Relaxed point defects in AgInSnS4 (Imma)

Each is one defect in a periodic cell, named by the atoms that it adds and removes. Nearby atoms may have rearranged, and its site needn't be the most stable one. Unless it was free, the lattice is the bulk crystal's, which may come from another functional.

Sn in place of one In atom (Ag16In15S64Sn17, charge +1), relaxed in r2SCAN+rVV10:
112
Lattice="0 -15.2333 0 15.2336 0 0 7.6168 -7.6166 10.7799" pbc="T T T"
In 7.617 -3.813 0.005
In 15.234 -3.839 0.014
S 1.758 -13.371 0.119
S 13.474 -13.372 0.12
S 5.836 -13.33 0.143
S 9.397 -13.33 0.142
S 1.783 -5.71 0.138
S 5.841 -5.714 0.146
S 9.392 -5.714 0.145
S 13.451 -5.709 0.139
Ag 3.803 -9.509 1.261
Ag 11.406 -9.509 1.263
Ag 3.797 -1.896 1.272
Ag 11.413 -1.895 1.274
S 7.616 -15.099 2.648
S 15.234 -15.131 2.597
S 7.616 -11.562 2.646
S 15.235 -11.593 2.623
S 7.616 -7.48 2.645
S 15.233 -7.49 2.641
S 7.617 -3.946 2.65
S 15.234 -3.95 2.643
S 3.804 -15.098 2.739
S 11.427 -15.096 2.739
Sn 1.928 -13.331 2.708
Sn 5.717 -13.329 2.691
Sn 9.514 -13.329 2.691
Sn 13.305 -13.33 2.707
S 3.797 -11.56 2.725
S 11.434 -11.56 2.725
S 3.806 -7.482 2.735
S 11.425 -7.482 2.735
Sn 1.907 -5.718 2.695
Sn 5.713 -5.712 2.693
Sn 9.519 -5.712 2.693
Sn 13.325 -5.717 2.695
S 3.804 -3.943 2.738
S 11.429 -3.943 2.738
Ag 15.245 -17.157 4.115
Ag 7.627 -17.146 4.119
Ag 15.244 -9.55 4.104
Ag 7.628 -9.524 4.107
S 5.583 -13.322 5.244
S 9.649 -13.322 5.245
S 13.212 -13.339 5.24
S 17.253 -13.339 5.242
S 5.584 -5.716 5.245
S 9.647 -5.716 5.247
S 13.204 -5.713 5.242
S 17.261 -5.714 5.242
In 3.812 -15.241 5.396
In 11.42 -15.241 5.397
In 3.807 -11.426 5.387
In 11.425 -11.426 5.388
In 3.803 -7.613 5.378
In 11.429 -7.612 5.378
In 3.807 -3.81 5.387
In 11.425 -3.809 5.387
S 5.587 -17.14 5.532
S 9.645 -17.14 5.533
S 13.203 -17.136 5.528
S 17.264 -17.137 5.53
S 5.596 -9.514 5.533
S 9.638 -9.514 5.535
S 13.201 -9.53 5.531
S 17.266 -9.53 5.531
Ag 7.605 -13.305 6.67
Ag 15.221 -13.329 6.668
Ag 7.604 -5.7 6.657
Ag 15.222 -5.707 6.657
S 11.421 -18.91 8.036
S 19.044 -18.91 8.036
S 11.425 -15.372 8.039
S 19.042 -15.372 8.039
S 19.05 -11.293 8.05
S 11.423 -7.755 8.036
S 19.044 -7.755 8.035
S 7.615 -18.905 8.129
S 15.232 -18.908 8.125
Sn 5.708 -17.137 8.08
Sn 9.524 -17.137 8.08
Sn 13.33 -17.141 8.081
Sn 17.134 -17.141 8.082
S 7.616 -15.364 8.134
S 15.232 -15.372 8.13
S 7.615 -11.259 8.149
S 11.416 -11.293 8.05
S 15.232 -11.291 8.129
Sn 9.546 -9.522 8.068
Sn 13.334 -9.524 8.085
Sn 17.131 -9.524 8.085
Sn 20.921 -9.522 8.067
S 15.233 -7.753 8.128
S 7.615 -7.723 8.178
Ag 11.437 -20.957 9.502
Ag 19.051 -20.956 9.503
Ag 11.443 -13.344 9.511
Ag 19.044 -13.344 9.512
S 9.397 -17.146 10.635
S 13.457 -17.138 10.63
S 17.008 -17.139 10.629
S 21.065 -17.145 10.636
S 13.452 -9.522 10.634
S 17.014 -9.522 10.632
S 9.374 -9.482 10.656
S 21.092 -9.482 10.655
In 7.614 -19.018 10.757
In 15.233 -19.04 10.771
In 7.616 -15.236 10.778
In 15.233 -15.234 10.777
Sn 7.615 -7.618 10.778
In 15.233 -7.618 10.778

In in place of one Sn atom (Ag16In17S64Sn15, charge -1), relaxed in r2SCAN+rVV10:
112
Lattice="0 -15.2333 0 15.2336 0 0 7.6168 -7.6166 10.7799" pbc="T T T"
In 7.613 -15.226 0.005
In 15.238 -15.211 0.025
In 15.238 -11.454 0.021
In 7.612 -11.435 0.005
In 0 -7.63 0.001
In 0.001 -3.801 -0.001
S 1.756 -13.332 0.1
S 5.838 -13.33 0.139
S 9.391 -13.331 0.137
S 13.425 -13.332 0.128
S 1.774 -5.715 0.145
S 5.84 -5.713 0.144
S 9.396 -5.714 0.142
S 13.458 -5.715 0.146
Ag 3.803 -9.518 1.27
Ag 11.417 -9.527 1.265
Ag 3.804 -1.896 1.271
Ag 11.417 -1.889 1.267
S 7.628 -15.095 2.645
S 15.179 -15.121 2.636
S 7.628 -11.568 2.646
S 15.178 -11.541 2.635
S 7.618 -7.487 2.648
S 11.411 -15.093 2.743
In 1.903 -13.329 2.694
Sn 5.686 -13.331 2.706
Sn 9.52 -13.331 2.694
Sn 13.353 -13.33 2.683
S 11.412 -11.566 2.744
S 3.809 -7.479 2.736
S 11.421 -7.487 2.738
S 15.231 -7.482 2.652
Sn 1.903 -5.715 2.694
Sn 5.713 -5.713 2.695
Sn 9.52 -5.714 2.694
Sn 13.327 -5.716 2.694
S 15.231 -3.95 2.653
S 3.808 -3.947 2.737
S 7.619 -3.942 2.652
S 11.422 -3.941 2.741
S 3.861 -15.12 2.751
S 3.862 -11.539 2.752
Ag 7.622 -17.133 4.124
Ag 15.236 -17.143 4.116
Ag 7.622 -9.538 4.122
Ag 15.236 -9.532 4.118
S 13.201 -13.331 5.249
S 5.582 -5.714 5.244
S 9.644 -5.714 5.247
S 13.2 -5.714 5.245
S 17.265 -5.714 5.243
S 5.614 -13.331 5.261
S 9.649 -13.331 5.252
S 17.283 -13.331 5.289
In 11.422 -19.039 5.393
In 19.039 -19.033 5.389
In 3.8 -15.209 5.365
In 11.428 -15.227 5.383
In 3.802 -11.452 5.365
In 11.427 -11.435 5.384
In 11.422 -7.623 5.393
In 19.04 -7.628 5.389
S 5.581 -17.135 5.541
S 9.648 -17.136 5.536
S 13.2 -17.141 5.537
S 17.258 -17.14 5.532
S 5.582 -9.525 5.541
S 9.648 -9.525 5.536
S 13.2 -9.521 5.537
S 17.258 -9.522 5.533
Ag 7.621 -13.324 6.673
Ag 15.228 -13.325 6.661
Ag 7.601 -5.709 6.667
Ag 15.223 -5.708 6.658
S 11.427 -18.909 8.037
S 19.036 -18.911 8.032
S 11.427 -15.371 8.039
S 19.043 -15.379 8.04
S 11.425 -11.292 8.038
S 19.043 -11.285 8.038
S 11.426 -7.756 8.039
S 19.037 -7.753 8.034
S 7.613 -18.899 8.127
S 15.231 -18.907 8.13
Sn 5.711 -17.139 8.084
Sn 9.518 -17.14 8.089
Sn 13.328 -17.139 8.084
Sn 17.139 -17.138 8.079
S 7.621 -15.367 8.137
S 15.23 -15.37 8.132
S 7.62 -11.293 8.135
S 15.23 -11.289 8.13
Sn 5.712 -9.522 8.085
Sn 9.516 -9.522 8.09
Sn 13.328 -9.522 8.085
Sn 17.14 -9.523 8.08
S 7.614 -7.76 8.131
S 15.232 -7.752 8.131
Ag 11.428 -20.954 9.509
Ag 19.034 -20.954 9.495
Ag 11.434 -13.336 9.511
Ag 19.057 -13.337 9.501
S 9.398 -17.139 10.635
S 13.457 -17.137 10.631
S 17.009 -17.142 10.632
S 21.075 -17.143 10.627
S 9.398 -9.523 10.637
S 13.457 -9.524 10.632
S 17.009 -9.519 10.634
S 21.074 -9.521 10.629
In 15.235 -15.239 10.776
In 15.235 -11.422 10.777
